Relaxed structures from a DFT study of MoO2Cl2 adsorbed on bare monoclinic ZrO2(-111)

They can include metastable forms and reference structures, such as a clean host or a free molecule. Learned potentials proposed many of the starting structures, and made any amorphous part.

A slab (Cl2MoO74Zr36), relaxed in r2SCAN+rVV10 with the first 36 atoms held:
113
Lattice="11.9703 0 0 -4.9808 11.1149 0 0 0 30" pbc="T T F"
O 8.003 3.232 5
O 2.352 6.937 5
O -3.298 10.642 5
O 10.682 0.442 5.446
O 5.032 4.147 5.446
O -0.619 7.852 5.446
O 4.436 0.532 5.537
O -1.214 4.237 5.537
O 5.106 7.942 5.537
O 8.232 0.659 5.926
Zr 9.528 2.347 5.899
O 2.582 4.364 5.926
Zr 3.877 6.052 5.899
O -3.069 8.069 5.926
Zr -1.773 9.757 5.899
O 1.8 2.027 6.142
O 8.12 5.732 6.142
O 2.47 9.437 6.142
Zr 3.832 2.599 6.155
Zr -1.819 6.304 6.155
Zr 4.501 10.009 6.155
Zr 6.307 0.128 6.431
Zr 0.589 0.353 6.428
Zr 0.657 3.833 6.431
Zr 6.909 4.058 6.428
Zr 6.976 7.538 6.431
Zr 1.258 7.763 6.428
O 5.876 2.143 6.948
O 0.226 5.848 6.948
O 6.546 9.553 6.948
O -0.562 2.257 7.149
O 5.758 5.962 7.149
O 0.108 9.667 7.149
O 8.593 3.098 7.498
O 2.943 6.803 7.498
O -2.708 10.508 7.498
O 3.771 2.961 8.136
O -1.868 6.659 8.132
O 4.436 10.351 8.141
O 6.697 0.216 8.513
O 1.046 3.918 8.514
O 7.358 7.625 8.516
O 0.24 0.301 8.733
O 6.559 4.017 8.748
O 0.915 7.711 8.738
Zr -0.106 5.764 9.048
Zr 6.209 9.488 9.046
Zr 5.542 2.079 9.072
O 4.252 0.471 9.197
O -1.397 4.171 9.212
O 4.928 7.877 9.248
Zr -0.271 2.293 9.29
Zr 6.025 6.012 9.343
Zr 0.404 9.708 9.282
Zr 8.613 3.556 9.484
Zr 2.965 7.314 9.515
Zr -2.68 11.019 9.517
O 9.739 1.715 9.57
O 4.085 5.437 9.612
O -1.555 9.132 9.583
Zr -2.832 7.566 9.72
Zr 8.435 0.14 9.775
Zr 2.814 3.815 9.768
O 8.136 5.581 10.025
O 1.773 1.88 10.067
O 2.451 9.304 10.07
O 7.299 1.991 10.309
O 1.656 5.687 10.301
O -4.004 9.383 10.294
O 4.541 2.935 10.662
O -1.081 6.647 10.656
O 5.242 10.371 10.661
O -0.266 2.776 11.317
O 0.402 10.204 11.298
O 6.115 6.447 11.413
O 8.89 3.638 11.647
O -2.401 11.019 11.643
O 3.269 7.379 11.685
O -3.184 7.43 11.822
O 8.087 0.082 11.86
O 2.413 3.712 11.867
Zr 7.899 5.481 12.138
Zr 1.425 1.797 12.369
Zr 2.022 5.756 12.362
Zr 2.079 9.274 12.362
Zr -3.621 9.432 12.382
Zr 7.7 2.065 12.489
O 6.498 3.948 12.594
Zr -1.117 7.008 12.641
O 0.893 7.573 12.613
Zr 5.201 10.717 12.637
O 0.241 0.099 12.685
Zr 4.433 3.283 12.705
O 5.753 1.53 12.827
Zr -1.164 3.518 12.939
O 0.12 5.229 12.918
O 6.459 8.812 12.939
Zr -0.526 10.973 12.9
Zr 4.977 7.316 12.998
O 3.925 5.337 13.071
O 9.68 1.588 13.164
O -2.329 5.454 13.305
O -1.752 9.032 13.254
O 3.974 9.214 13.267
O 3.272 1.687 13.352
O 0.351 2.634 13.811
O 0.99 10.077 13.797
O 6.878 5.971 14.027
O 7.906 3.15 14.513
O 5.126 3.62 14.84
Mo 6.684 4.369 14.857
Cl 4.504 7.148 15.407
Cl 7.101 4.862 17.005

A slab (Cl2MoO74Zr36), relaxed in r2SCAN+rVV10 with the first 36 atoms held:
113
Lattice="11.9703 0 0 -4.9808 11.1149 0 0 0 30" pbc="T T F"
O 8.003 3.232 5
O 2.352 6.937 5
O -3.298 10.642 5
O 10.682 0.442 5.446
O 5.032 4.147 5.446
O -0.619 7.852 5.446
O 4.436 0.532 5.537
O -1.214 4.237 5.537
O 5.106 7.942 5.537
O 8.232 0.659 5.926
Zr 9.528 2.347 5.899
O 2.582 4.364 5.926
Zr 3.877 6.052 5.899
O -3.069 8.069 5.926
Zr -1.773 9.757 5.899
O 1.8 2.027 6.142
O 8.12 5.732 6.142
O 2.47 9.437 6.142
Zr 3.832 2.599 6.155
Zr -1.819 6.304 6.155
Zr 4.501 10.009 6.155
Zr 6.307 0.128 6.431
Zr 0.589 0.353 6.428
Zr 0.657 3.833 6.431
Zr 6.909 4.058 6.428
Zr 6.976 7.538 6.431
Zr 1.258 7.763 6.428
O 5.876 2.143 6.948
O 0.226 5.848 6.948
O 6.546 9.553 6.948
O -0.562 2.257 7.149
O 5.758 5.962 7.149
O 0.108 9.667 7.149
O 8.593 3.098 7.498
O 2.943 6.803 7.498
O -2.708 10.508 7.498
O 3.785 2.969 8.121
O -1.879 6.666 8.141
O 4.44 10.383 8.142
O 6.701 0.21 8.515
O 1.039 3.92 8.507
O 7.369 7.633 8.514
O 0.242 0.311 8.741
O 6.558 4.008 8.74
O 0.917 7.723 8.735
Zr -0.115 5.782 9.043
Zr 5.559 2.056 9.056
Zr 6.207 9.49 9.068
O 4.25 0.461 9.18
O -1.398 4.176 9.218
O 4.918 7.884 9.177
Zr -0.3 2.309 9.302
Zr 6.062 6.006 9.295
Zr 0.397 9.71 9.29
Zr 8.595 3.606 9.514
Zr 2.973 7.327 9.518
Zr -2.681 10.969 9.483
O 9.747 1.733 9.604
O 4.109 5.43 9.621
O -1.557 9.127 9.595
Zr 2.821 3.865 9.701
Zr 8.454 0.137 9.791
Zr -2.87 7.544 9.782
O 1.796 1.879 10.031
O 8.113 5.603 10.063
O 2.446 9.307 10.09
O 7.313 1.98 10.303
O 1.647 5.688 10.286
O -3.999 9.405 10.321
O 4.495 2.87 10.629
O -1.073 6.657 10.663
O 5.214 10.345 10.67
O 6.108 6.597 11.286
O 0.421 10.243 11.314
O -0.191 2.824 11.375
O 8.971 3.671 11.644
O 3.266 7.331 11.637
O -2.4 11.071 11.645
O 2.471 3.745 11.814
O 8.079 0.058 11.913
O -3.196 7.484 11.882
Zr 1.598 1.808 12.132
O 6.479 3.924 12.241
Zr 7.746 5.555 12.398
Zr 2.039 5.742 12.372
Zr 2.11 9.238 12.37
Zr 7.699 2.108 12.469
Zr -3.568 9.479 12.485
O 0.218 0.272 12.633
Zr 4.542 3.341 12.594
Zr -1.095 7.023 12.631
O 0.927 7.533 12.669
Zr 5.133 10.691 12.691
O 5.773 1.595 12.949
Zr -1.334 3.577 12.883
Zr 5.139 7.283 12.88
O 6.458 8.958 12.864
Zr -0.479 10.968 12.936
O 9.749 1.622 12.989
O 0.175 5.108 12.978
O 3.915 5.343 13.232
O -1.6 9.02 13.158
O 3.297 1.774 13.309
O -2.277 5.502 13.268
O 3.955 9.105 13.346
O 6.623 6.336 13.8
O 1.027 10.076 13.81
O 0.403 2.332 14.038
O -3.375 10.581 14.526
Cl 8.235 3.35 14.671
Mo 0.363 0.674 14.827
O 5.809 11.03 14.873
Cl 0.759 1.274 16.966
